Relaxed crystal structures

Ag3Mn(IO3)6 (P-1), relaxed in r2SCAN:
{"group": "P-1", "cell": {"a": 6.612, "b": 6.886, "c": 10.017, "alpha": 73.5, "beta": 72.42, "gamma": 81.81}, "sites": [["Ag", "1a", 0, 0, 0], ["Ag", "2i", 0.4274, 0.0394, 0.2037], ["Mn", "1h", 0.5, 0.5, 0.5], ["I", "2i", 0.1312, 0.5467, 0.2972], ["I", "2i", 0.1978, 0.9709, 0.602], ["I", "2i", 0.2774, 0.428, 0.8877], ["O", "2i", 0.0007, 0.6296, 0.0863], ["O", "2i", 0.0372, 0.1628, 0.3679], ["O", "2i", 0.1512, 0.8182, 0.2552], ["O", "2i", 0.2449, 0.4627, 0.4575], ["O", "2i", 0.2541, 0.8563, 0.7764], ["O", "2i", 0.349, 0.1693, 0.9715], ["O", "2i", 0.3504, 0.399, 0.7003], ["O", "2i", 0.3672, 0.472, 0.1665], ["O", "2i", 0.398, 0.8266, 0.4903]]}

MnAu3(BrO3)6 (P-1), relaxed in r2SCAN:
{"group": "P-1", "cell": {"a": 7.025, "b": 6.775, "c": 9.822, "alpha": 80.28, "beta": 76.29, "gamma": 85.31}, "sites": [["Au", "1a", 0, 0, 0], ["Au", "2i", 0.3452, 0.0044, 0.2525], ["Mn", "1h", 0.5, 0.5, 0.5], ["Br", "2i", 0.1418, 0.5787, 0.3127], ["Br", "2i", 0.2901, 0.8816, 0.6643], ["Br", "2i", 0.2763, 0.3748, 0.8838], ["O", "2i", -0.0377, 0.7025, 0.0792], ["O", "2i", -0.1, 0.2545, 0.2789], ["O", "2i", 0.1079, 0.8316, 0.3172], ["O", "2i", 0.2403, 0.4908, 0.4577], ["O", "2i", 0.4115, 0.8255, 0.7979], ["O", "2i", 0.3833, 0.189, 0.9681], ["O", "2i", 0.349, 0.3555, 0.7096], ["O", "2i", 0.3126, 0.5409, 0.1765], ["O", "2i", 0.4462, 0.7753, 0.5304]]}

MnAu3(IO3)6 (P-1), relaxed in r2SCAN:
{"group": "P-1", "cell": {"a": 7.156, "b": 6.803, "c": 10.006, "alpha": 77.92, "beta": 71.17, "gamma": 84.59}, "sites": [["Au", "1a", 0, 0, 0], ["Au", "2i", 0.3323, 0.0058, 0.2547], ["Mn", "1h", 0.5, 0.5, 0.5], ["I", "2i", 0.1218, 0.5641, 0.3043], ["I", "2i", 0.2776, 0.9137, 0.6662], ["I", "2i", 0.2878, 0.3966, 0.8884], ["O", "2i", -0.033, 0.6919, 0.0792], ["O", "2i", -0.0876, 0.2651, 0.2494], ["O", "2i", 0.0895, 0.8392, 0.3045], ["O", "2i", 0.2222, 0.4852, 0.4545], ["O", "2i", 0.4196, 0.8339, 0.7932], ["O", "2i", 0.37, 0.1603, 0.9652], ["O", "2i", 0.3642, 0.3765, 0.6939], ["O", "2i", 0.3413, 0.5423, 0.1562], ["O", "2i", 0.4396, 0.7842, 0.5242]]}

Cu3Mn(BrO3)6 (P-1), relaxed in r2SCAN:
{"group": "P-1", "cell": {"a": 6.757, "b": 6.813, "c": 9.343, "alpha": 69.81, "beta": 77.21, "gamma": 83.76}, "sites": [["Cu", "1a", 0, 0, 0], ["Cu", "2i", 0.4209, -0.0291, 0.2369], ["Mn", "1h", 0.5, 0.5, 0.5], ["Br", "2i", 0.1423, 0.5662, 0.2886], ["Br", "2i", 0.2338, 0.9441, 0.6018], ["Br", "2i", 0.291, 0.3656, 0.918], ["O", "2i", -0.0511, 0.7217, 0.0288], ["O", "2i", -0.0273, 0.1882, 0.3423], ["O", "2i", 0.1764, 0.8274, 0.2372], ["O", "2i", 0.2219, 0.4592, 0.4591], ["O", "2i", 0.3443, 0.8684, 0.7577], ["O", "2i", 0.4229, 0.1701, 1.0204], ["O", "2i", 0.3672, 0.3334, 0.7409], ["O", "2i", 0.3149, 0.4788, 0.1697], ["O", "2i", 0.3951, 0.8291, 0.4781]]}

Cu3Mn(IO3)6 (P-1), relaxed in r2SCAN:
{"group": "P-1", "cell": {"a": 6.678, "b": 6.928, "c": 9.641, "alpha": 70.26, "beta": 76.08, "gamma": 84.56}, "sites": [["Cu", "1a", 0, 0, 0], ["Cu", "2i", 0.4218, -0.0229, 0.2326], ["Mn", "1h", 0.5, 0.5, 0.5], ["I", "2i", 0.1177, 0.563, 0.2903], ["I", "2i", 0.2239, 0.9706, 0.5967], ["I", "2i", 0.2991, 0.3872, 0.9168], ["O", "2i", -0.0346, 0.7182, 0.0363], ["O", "2i", 0.0004, 0.1866, 0.3504], ["O", "2i", 0.1647, 0.8349, 0.2508], ["O", "2i", 0.2202, 0.451, 0.4619], ["O", "2i", 0.3373, 0.8684, 0.7616], ["O", "2i", 0.4137, 0.1597, 1.0249], ["O", "2i", 0.3752, 0.3405, 0.7336], ["O", "2i", 0.3317, 0.4893, 0.1609], ["O", "2i", 0.3987, 0.8378, 0.474]]}

Li3Mn(IO3)6 (P-1), relaxed in r2SCAN:
{"group": "P-1", "cell": {"a": 6.571, "b": 6.852, "c": 9.564, "alpha": 75.1, "beta": 74.9, "gamma": 85.64}, "sites": [["Li", "1a", 0, 0, 0], ["Li", "2i", 0.457, -0.0037, 0.1619], ["Mn", "1h", 0.5, 0.5, 0.5], ["I", "2i", 0.1313, 0.5695, 0.2899], ["I", "2i", 0.221, 0.9616, 0.6118], ["I", "2i", 0.289, 0.4085, 0.8999], ["O", "2i", -0.0193, 0.6826, 0.065], ["O", "2i", 0.0026, 0.2007, 0.3439], ["O", "2i", 0.1875, 0.8339, 0.2534], ["O", "2i", 0.2366, 0.4692, 0.4587], ["O", "2i", 0.2836, 0.9113, 0.7914], ["O", "2i", 0.3848, 0.1662, 0.9826], ["O", "2i", 0.3599, 0.3791, 0.7061], ["O", "2i", 0.3494, 0.4828, 0.157], ["O", "2i", 0.4247, 0.8078, 0.518]]}
